Relaxed structures: amorphous In15Ge6Te74Se5

A learned potential made each cell by melting and quenching, and DFT then relaxed it at 0 K.

A cell of the glass, with its volume free (Ge6In14Se5Te72), relaxed in r2SCAN+rVV10:
97
Lattice="15.093 0 0 0 15.093 0 0 0 15.093" pbc="T T T"
Te 1.459 10.964 0.306
In 3.924 14.638 0.625
Te 10.308 11.147 0.711
Te 13.456 2.49 1.031
Te 5.586 10.571 1.19
Te 7.598 14.3 1.377
Te 7.566 3.905 1.526
Te 11.598 6.645 1.484
Te 1.286 14.002 1.509
Te 4.804 3.844 1.594
Te 14.38 6.373 1.629
Te 11.595 13.292 2.054
In 7.958 11.502 2.29
Te 8.585 7.9 2.416
Te 1.846 9.855 2.8
Se 14.406 3.916 2.895
Te 5.812 8 3.096
Te 5.258 14.07 3.11
Te 10.769 4.506 3.405
Te 10.013 0.35 3.594
Te 12.84 9.275 3.682
Te 2.274 13.49 4.044
Te 14.872 11.113 4.142
In 11.343 11.523 4.346
Te 14.345 1.248 4.505
Te 3.322 5.141 4.508
Ge 9.265 6.379 4.462
Te 8.626 11.378 4.943
Te 2.045 1.092 5.103
Te 9.006 2.748 5.091
Te 5.329 1.172 5.189
Te 7.104 5.326 5.483
Te 0.187 7.016 5.522
Te 2.912 7.672 5.632
Te 6.312 8.012 5.853
Te 4.796 11.538 5.85
In 10.272 14.328 6.23
Te 10.539 7.773 6.288
Te 12.704 12.94 6.349
Te 2.201 3.791 6.638
Te 1.466 10.554 6.77
In 5.674 14.02 6.857
In 13.594 1.874 7.104
Te 12.904 4.638 7.247
Te 5.008 2.99 7.54
Te 14.624 8.791 7.609
In 9.982 3.495 7.662
Te 8.192 13.823 8.151
Ge 9.639 6.232 8.253
Te 4.116 10.221 8.294
Ge 7.816 11.057 8.317
Te 11.286 1.001 8.406
Se 0.65 1.436 8.562
Se 3.744 14.316 8.638
Te 10.391 10.293 8.709
Te 3.301 6.253 8.917
Te 7.642 2.526 9.099
Te 0.079 13.477 9.211
Te 7.504 7.318 9.275
Ge 12.826 4.846 9.841
In 4.255 1.549 9.94
Te 11.736 7.273 9.937
Te 14.138 11.103 10.221
Te 11.625 12.35 10.159
In 4.641 12.394 10.187
In 6.728 4.862 10.412
Ge 15.058 1.916 10.798
Te 3.059 8.328 10.799
Te 7.154 11.417 10.943
Te 3.968 4.456 11.008
Te 0.079 4.556 11.004
Te 11.224 3.285 11.199
Ge 1.144 13.859 11.587
Se 2.043 1.05 11.734
Te 5.908 0.438 11.933
Te 12.976 0.876 12.136
Te 8.777 13.851 12.217
Te 5.415 8.345 12.304
Te 2.908 12.154 12.368
Te 14.754 8.101 12.486
Se 8.082 4.531 12.66
In 10.834 7.499 12.718
Te 10.748 11.963 12.877
Te 14.473 13.853 13.457
Te 11.514 4.877 13.721
Te 8.507 8.598 13.774
In 14.361 5.506 13.872
Te 12.711 9.319 13.898
Te 9.926 0.766 13.988
In 7.578 2.295 14.003
Te 4.725 2 14.338
Te 1.782 8.389 14.302
Te 4.69 6.612 14.519
Te 5.908 12.919 14.501
Te 0.671 2.037 14.634
Te 1.842 4.51 14.565
In 7.439 6.128 14.715

A cell of the glass, with its volume free (Ge6In16Se5Te76), relaxed in r2SCAN+rVV10:
103
Lattice="15.4252 0 0 0 15.4252 0 0 0 15.4252" pbc="T T T"
Te 9.446 13.228 0.041
Te 6.951 4.584 0.059
Te 0.818 0.618 0.336
Te 12.184 9.891 0.512
Te 0.149 4.972 0.628
In 15.003 13.472 0.659
Te 8.324 7.203 0.811
Te 4.882 8.764 0.829
Te 4.332 5.731 0.952
Te 0.679 7.668 1.131
Te 1.332 11.311 1.275
Te 3.337 15.182 1.348
Te 5.353 11.7 1.5
Te 9.178 9.84 1.665
Te 13.154 4.765 1.88
Ge 12.023 15.148 1.942
Te 6.303 1.981 2.056
Se 12.879 12.936 2.093
In 9.139 2.422 2.233
Se 13.677 1.124 2.799
Te 6.191 14.691 3.07
Te 12.582 7.801 3.159
In 7.889 6.011 3.286
Te 9.86 15.334 3.302
Te 3.193 11.848 3.403
In 3.893 8.877 3.493
Te 5.062 5.604 3.624
Te 1.503 7.418 3.761
Se 9.793 4.344 3.875
Ge 9.594 9.854 4.274
Te 2.122 2.295 4.451
Te 14.082 4.14 4.507
Ge 12.201 2.034 4.599
In 5.036 2.628 4.623
Te 12.174 10.2 4.553
Te 1.454 15.044 4.882
Te 8.342 11.939 5.221
Te 5.849 9.563 5.352
Te 8.224 7.846 5.529
In 12.824 6.467 5.555
Te 1.023 11.111 5.647
Te 5.277 15.208 5.715
Te 8.569 2.316 6.013
Te 10.774 12.985 5.97
Te 13.609 0.74 6.652
Te 6.39 3.982 6.697
Te 3.255 5.585 6.961
Te 15.08 7.645 6.974
Te 10.559 6.32 7.111
Te 14.272 12.21 7.074
Te 7.597 15.356 7.179
In 1.941 3.122 7.25
Te 3.257 11.907 7.556
In 2.041 14.488 7.641
Te 14.569 3.243 7.889
Te 10.723 9.141 8.116
In 13.446 9.622 8.225
Te 11.509 0.382 8.496
Te 3.559 1.225 8.508
Te 10.865 12.125 8.669
Te 10.129 2.735 9.031
Se 3.121 8.789 9.049
Te 15.079 5.975 9.259
Te 7.249 9.264 9.307
Te 7.702 12.07 9.266
Te 15.345 13.518 9.292
Te 3.953 6.367 9.652
Te 8.112 5.6 9.942
Te 4.967 12.652 9.9
Te 12.515 6.125 10.454
Se 14.401 10.057 10.64
Te 6.862 1.745 10.789
In 1.336 9.013 10.929
In 4.84 9.967 11.059
Te 8.988 14.363 11.311
Te 6.054 4.371 11.456
Te 11.092 10.637 11.581
Te 10.99 3.026 11.65
In 8.71 9.208 11.758
Te 2.679 14.528 11.905
Te 14.035 0.599 12.031
Te 9.533 6.535 12.186
In 13.481 8.106 12.295
In 4.795 0.825 12.544
Te 1.453 3.169 12.465
Te 5.095 7.432 12.494
Te 0.769 6.866 12.655
Te 2.537 10.786 12.802
Ge 1.015 0.694 13.041
Te 9.026 1.501 13.028
Te 6.877 10.766 13.348
Te 14.14 12.851 13.379
Ge 7.867 13.21 13.351
Te 3.882 3.224 13.76
In 11.422 11.89 14.008
In 2.854 8.304 14.181
Te 13.382 2.151 14.263
Te 14.723 10.256 14.4
Te 11.78 7.505 14.495
Te 6.081 14.7 14.571
Te 11.442 0.104 14.768
Ge 3.781 13.069 15.08
Te 9.726 3.603 15.159

A cell of the glass, with its volume free (Ge6In14Se5Te72), relaxed in r2SCAN+rVV10:
97
Lattice="14.9614 0 0 0 14.9614 0 0 0 14.9614" pbc="T T T"
In 11.614 1.875 0.028
Te 10.348 4.337 0.243
In 0.38 8.261 0.152
Te 13.127 12.785 0.331
Te 5.851 4.888 0.54
Se 14.144 2.141 0.599
Ge 7.833 2.285 0.675
Te 3.567 10.126 0.672
Te 9.652 0.2 1.307
Te 6.256 13.07 1.289
Te 5.441 0.746 1.407
Te 13.049 9.428 1.515
Ge 3.438 6.29 1.579
Te 9.113 7.832 1.558
In 14.491 14.78 1.684
Te 2.46 3.835 2.025
Te 5.978 9.398 1.959
In 14.596 5.436 2.231
Se 1.326 7.501 2.512
Te 2.215 13.915 2.534
Te 12.163 7.086 2.755
Te 10.287 11.402 2.835
In 7.394 5.912 2.858
Te 8.141 3.141 3.32
Te 0.834 11.562 3.53
Te 4.722 7.065 3.833
Te 10.839 3.757 3.987
Te 13.42 0.246 4.3
Te 14.252 3.907 4.549
In 11.024 13.516 4.492
Te 5.28 1.488 4.674
Te 6.962 13.048 4.696
Te 2.5 0.621 4.761
Te 8.582 10.775 4.925
Te 3.127 4.851 4.968
Te 13.102 9.733 5.226
Te 8.88 0.003 5.566
Te 10.608 8.004 5.582
Te 4.307 11.352 5.593
In 14.575 12.948 5.623
Te 8.325 6.102 5.712
Te 0.673 5.91 5.907
Te 2.153 9.542 5.915
Te 11.171 2.068 6.365
Te 12.148 12.129 6.826
Te 6.079 7.34 6.907
Te 5.643 2.874 7.107
Te 0.886 2.248 7.571
Te 13.95 8.678 7.631
Te 12.379 5.412 7.905
Se 1.064 12.943 7.852
Te 3.063 8.093 8.097
Te 10.373 8.842 8.283
Te 7.573 9.907 8.263
Te 4.829 11.262 8.342
Te 9.869 3.379 8.46
Te 11.89 14.667 8.487
In 14.623 0.063 8.781
Te 7.558 1.741 8.781
Te 6.138 13.706 8.904
In 14.529 4.154 9.128
In 14.905 10.866 9.102
Te 8.906 12.308 9.058
Te 3.625 0.088 9.206
Te 6.902 5.854 9.35
Ge 11.179 6.76 9.971
Te 3.034 2.973 10.275
Te 1.712 5.596 10.441
Te 1.923 9.413 10.556
Te 12.55 11.66 10.709
Se 13.397 7.645 10.792
Te 5.333 7.488 10.967
Te 2.631 13.182 11.116
Te 13.543 2.808 11.508
Te 0.257 0.401 11.585
In 8.453 11.299 11.638
Te 8.102 4.377 11.836
Te 9.291 8.597 11.864
Ge 13.084 9.539 12.236
Te 5.686 10.986 12.165
Te 10.965 0.766 12.387
Te 10.687 5.173 12.517
Te 7.103 0.161 12.604
Te 4.537 3.378 12.578
In 13.049 13.742 12.666
In 0.574 4.449 12.755
In 6.596 6.407 13.249
Te 0.467 10.341 13.178
Te 3.224 14.106 13.63
Ge 5.672 13.156 13.654
Se 9.765 12.056 13.774
Ge 9.242 14.315 13.787
Te 11.305 8.979 14.067
Te 2.338 2.764 14.213
Te 3.361 7.725 14.247
Te 13.879 5.918 14.417
Te 7.459 8.924 14.463

A cell of the glass, with its volume free (Ge6In16Se5Te76), relaxed in r2SCAN+rVV10:
103
Lattice="15.3766 0 0 0 15.3766 0 0 0 15.3766" pbc="T T T"
Te 5.042 9.305 0.096
Se 13.185 3.248 0.317
Te 6.463 6.355 0.358
Te 3.983 11.954 0.525
Te 12.43 7.084 0.553
In 10.988 4.665 0.677
Ge 10.24 13.051 0.717
Se 4.071 1.882 1.097
Te 8.284 9.988 1.46
In 14.786 1.284 1.619
Te 0.689 9.52 1.602
In 2.986 7.937 1.708
Te 13.747 12.418 1.685
Ge 14.383 5.019 1.806
Te 11.094 10.79 1.834
Te 7.091 2.813 1.951
Te 4.461 5.551 2.085
Te 8.552 7.255 2.073
Te 6.623 13.509 2.07
Te 9.164 14.823 2.463
Te 1.046 14.38 2.632
Se 0.865 3.162 2.85
Te 9.481 3.941 2.947
Te 12.388 1.051 3.271
In 2.982 0.985 3.358
Te 4.789 9.411 3.554
Te 3.247 11.662 3.917
Te 0.691 6.828 4.113
Te 11.215 7.374 4.234
Ge 6.292 1.959 4.342
Te 5.534 14.768 4.425
Te 12.635 3.538 4.497
Te 14.316 11.072 4.698
Te 10.33 11.101 4.808
In 13.797 8.299 4.921
Ge 15.18 3.07 5.036
Te 4.017 2.965 5.116
In 10.068 13.875 5.079
Te 7.541 5.397 5.407
Te 12.734 14.702 5.443
Te 1.419 11.052 5.914
Te 0.474 0.887 6.231
Te 8.038 2.681 6.177
Te 6.855 10.108 6.164
Te 0.849 5.099 6.287
Te 3.801 7.633 6.342
In 10.768 8.43 6.806
Ge 5.839 6.235 7.246
Te 8.567 14.757 7.292
Te 4.76 11.298 7.476
Te 9.301 10.776 7.551
Te 3.806 15.312 7.691
Ge 2.254 2.193 7.849
Te 13.413 8.185 7.777
Te 12.343 5.342 7.993
Te 12.638 12.319 8.025
Te 9.523 6.154 8.188
Te 10.934 2.771 8.598
Te 4.584 4.46 8.696
Te 2.563 7.578 8.8
Se 7.002 7.566 8.932
In 10.843 14.317 8.923
Te 5.952 1.843 9.306
Te 12.873 0.909 9.393
Te 3.256 10.201 9.608
Te 14.491 13.194 9.87
Te 14.989 5.295 10.133
Te 3.495 13.908 10.086
Te 6.381 12.842 10.406
Te 1.429 1.735 10.522
In 6.374 5.792 10.812
Te 10.68 6.697 10.759
Te 8.833 11.123 10.953
Te 7.649 3.258 11.067
In 10.743 3.699 11.335
Te 2.043 4.37 11.315
Te 7.268 15.3 11.412
In 4.158 0.957 11.571
Te 14.061 8.049 11.732
Te 10.425 13.571 11.703
Te 13.649 3.837 12.121
Te 1.588 8.703 12.273
Te 11.517 0.971 12.411
In 13.23 12.663 12.405
Te 8.598 7.194 12.527
Te 4.502 9.287 12.628
Te 4.466 6.324 12.793
Te 4.616 3.342 13.148
Te 5.027 12.515 13.308
Se 0.665 12.743 13.398
Te 12.961 10.022 13.544
Te 8.563 10.218 13.728
In 13.999 6.056 13.846
Te 9.208 4.105 13.923
Te 0.359 1.181 14.292
In 0.383 10.321 14.33
Te 9.604 1.4 14.496
Te 4.462 15.138 14.488
Te 8.045 12.88 14.61
In 2.346 3.143 14.834
Te 12.55 14.068 15.138
In 1.816 14.242 15.218
Te 1.083 5.667 15.281

A cell of the glass, with its volume free (Ge6In14Se5Te72), relaxed in r2SCAN+rVV10:
97
Lattice="15.0221 0 0 0 15.0221 0 0 0 15.0221" pbc="T T T"
Te 5.097 1.207 0.157
Te 1.491 13.356 0.715
Se 8.924 2.823 0.83
In 13.308 10.666 0.799
Te 3.063 4.736 0.967
In 2.457 0.967 1.181
Te 7.172 9.664 1.232
In 4.4 10.509 1.206
Te 12.234 4.701 1.333
Te 11.237 8.75 1.256
Ge 9.535 5.265 1.367
Ge 13.561 7.165 1.654
In 6.526 2.89 1.909
Te 0.611 9.519 1.934
Te 14.114 1.628 2.129
Te 12.86 13.174 2.119
Te 5.44 5.51 2.29
Te 7.621 13.245 2.491
Te 4.696 13.105 2.718
Te 1.217 5.528 2.858
Te 3.85 8.723 3.538
Ge 6.438 8.933 3.629
Te 10.571 12.801 3.591
Te 2.765 1.663 3.96
Te 10.685 8.763 4.036
Te 0.256 3.16 4.231
Te 12.474 4.85 4.205
Te 10.693 0.735 4.27
Ge 1.352 14.296 4.32
Ge 8.152 0.207 4.386
Te 7.82 6.862 4.356
Te 9.858 3.619 4.555
Te 6.856 2.436 4.704
Te 13.31 8.517 4.959
Te 14.099 11.173 5.115
Ge 4.94 12.012 5.135
Te 13.969 0.21 5.196
Te 7.249 10.733 5.309
Te 2.456 11.122 5.28
Te 5.472 6.091 5.953
Te 1.189 7.568 6.366
Te 7.997 13.913 6.644
Te 5.116 14.083 6.742
Te 2.046 13.579 6.829
Te 9.502 5.504 7.028
Te 12.534 12.164 7.141
Te 2.892 5.317 7.309
Te 10.287 9.814 7.583
Te 13.616 6.118 7.682
Se 4.654 10.253 7.818
Te 13.804 0.85 7.938
Te 4.348 2.781 7.99
In 5.898 7.917 8.025
Te 1.773 1.58 8.143
In 2.187 9.24 8.372
Te 7.994 1.43 8.638
Te 11.414 4.564 8.768
Te 8.668 7.772 8.784
Te 0.366 4.197 9.253
In 14.515 13.213 9.288
Te 3.663 7.045 9.728
Te 11.994 10.162 9.818
Te 7.876 11.943 9.978
In 5.063 11.413 10.14
Te 1.039 10.919 10.248
Te 11.718 1.289 10.338
Te 8.101 3.735 10.318
Te 4.231 14.118 10.317
Te 11.529 13.416 10.379
Te 14.861 6.64 10.482
In 7.056 14.658 10.644
Te 5.095 3.636 10.691
Te 0.5 0.025 11.455
Te 2.174 3.477 11.585
Te 4.193 9.203 11.793
Te 10.753 8.818 11.864
Te 6.803 8.213 12.109
In 8.535 10.511 12.318
Se 8.297 0.348 12.845
Te 1.354 5.81 12.811
Te 11.393 2.278 12.901
Te 2.945 13.726 12.864
In 11.255 12.909 13.146
In 8.353 3.125 13.18
Te 12.426 5.354 13.208
Se 13.527 11.501 13.332
Te 5.683 4.374 13.56
Te 9.715 6 13.702
Te 5.279 12.12 13.733
In 14.548 13.961 13.81
Te 13.876 7.66 14.001
Se 9.22 11.924 14.397
Te 2.226 9.494 14.689
In 7.049 14.025 14.723
Te 12.046 0.096 14.845
Te 6.402 6.887 14.773
Te 0.477 2.588 14.981

A cell of the glass, with its volume free (Ge6In16Se5Te76), relaxed in r2SCAN+rVV10:
103
Lattice="15.4349 0 0 0 15.4349 0 0 0 15.4349" pbc="T T T"
In 9.448 5.37 0.008
Te 3.488 2.339 0.247
Te 2.056 4.961 0.423
Te 9.862 12.614 0.427
Te 1.188 14.459 0.44
Te 3.978 8.48 0.494
In 8.169 8.978 0.608
Te 10.917 9.865 0.559
Te 8.294 0.575 0.664
Te 6.312 3.222 1.257
Te 11.888 0.343 1.723
Te 12.808 4.557 1.65
In 3.973 10.97 1.653
In 14.859 10.941 2.13
Te 8.999 3.823 2.312
Te 15.391 8.228 2.274
Te 5.106 5.406 2.575
Te 14.296 1.263 2.776
Te 2.823 1.496 2.765
Te 6.451 11.652 2.839
Te 5.336 14.192 2.795
Te 0.825 4.732 2.935
Ge 7.661 0.179 3.215
Te 12.616 12.232 3.32
Te 7.794 8.606 3.36
Te 1.926 11.703 3.539
Te 0.253 14.46 3.54
Te 10.585 10.202 3.62
Ge 3.226 3.953 3.695
In 8.93 6.108 3.949
Te 11.75 6.103 4.47
Te 9.426 14.282 4.461
Te 6.467 2.088 4.605
Te 3.046 7.659 4.787
Ge 1.688 9.805 5.412
Te 14.631 9.114 5.527
Te 11.3 3.341 5.832
Te 14.676 2.742 5.87
In 13.524 11.719 5.961
Te 5.193 13.347 5.958
Se 7.549 5.83 6.169
Te 1.904 1.522 6.303
Te 3.336 3.884 6.285
Te 15.251 14.006 6.408
Te 8.967 11.011 6.622
Te 11.524 7.759 6.846
In 7.881 13.809 6.797
Te 0.038 5.152 7.028
Te 11.098 0.725 7.184
Te 7.258 1.551 7.188
In 8.934 3.811 7.294
Te 4.206 7.54 7.277
Te 2.554 11.121 7.48
Te 11.409 11.919 7.805
Te 4.297 15.331 7.772
In 13.847 0.681 7.961
In 8.957 7.202 8.007
In 13.15 5.942 8.372
Te 7.765 9.599 8.763
Te 2.024 7.115 8.924
Ge 1.427 9.654 9.328
Te 2.066 14.188 9.341
Te 14.27 9.867 9.508
Te 3.527 2.623 9.581
Se 9.208 5.119 9.601
Te 9.013 14.087 9.582
Te 13.169 13.785 9.659
Te 10.153 1.375 9.833
Te 11.957 3.903 9.996
Te 14.554 2.594 10.074
Te 6.044 3.889 10.153
Te 14.168 7.365 10.648
Te 5.783 7.783 10.737
Te 4.932 10.448 10.898
Te 15.299 13.596 11.422
Te 2.338 10.313 11.708
Te 11.056 11.688 11.73
Te 7.146 14.036 11.673
Te 3.399 14.539 11.711
Te 2.523 1.802 11.981
Te 10.476 7.526 12.033
Te 1.512 4.865 12.1
In 14.538 0.794 12.26
In 7.817 8.104 12.653
Te 8.557 1.563 12.796
Te 6.021 3.571 12.855
Te 11.882 0.056 12.978
In 8.776 12.271 13.198
Te 3.926 5.623 13.269
Ge 11.363 9.664 13.283
Te 10.29 3.693 13.356
Te 13.975 9.436 13.534
Se 7.102 10.328 13.999
Ge 15.236 4.757 14.262
Se 14.931 2.235 14.492
Se 7.281 6.727 14.932
Te 14.727 11.974 14.857
In 12.253 2.286 15.006
Te 3.28 12.862 15.008
In 12.407 13.735 15.092
Te 1.285 8.365 15.221
Te 5.736 14.606 15.34
Te 11.961 6.604 15.413
